Relaxed crystal structures

Hf4Co2Cd5 (P2/m), relaxed in r2SCAN:
{"group": "P2/m", "cell": {"a": 7.422, "b": 3.219, "c": 8.982, "beta": 93.93}, "sites": [["Hf", "2m", 0.301, 0, 0.5582], ["Hf", "2m", 0.332, 0, 0.163], ["Co", "2n", 0.4263, 0.5, 0.3642], ["Cd", "1b", 0, 0.5, 0], ["Cd", "2n", 0.0407, 0.5, 0.3329], ["Cd", "2n", 0.3275, 0.5, 0.8592]]}

Hf4Co2Cd5 (P2/m), relaxed in BEEF-vdW:
{"group": "P2/m", "cell": {"a": 7.543, "b": 3.249, "c": 9.118, "beta": 94.37}, "sites": [["Hf", "2m", 0.3045, 0, 0.5595], ["Hf", "2m", 0.3289, 0, 0.1652], ["Co", "2n", 0.425, 0.5, 0.3649], ["Cd", "1b", 0, 0.5, 0], ["Cd", "2n", 0.0382, 0.5, 0.3347], ["Cd", "2n", 0.3321, 0.5, 0.8618]]}
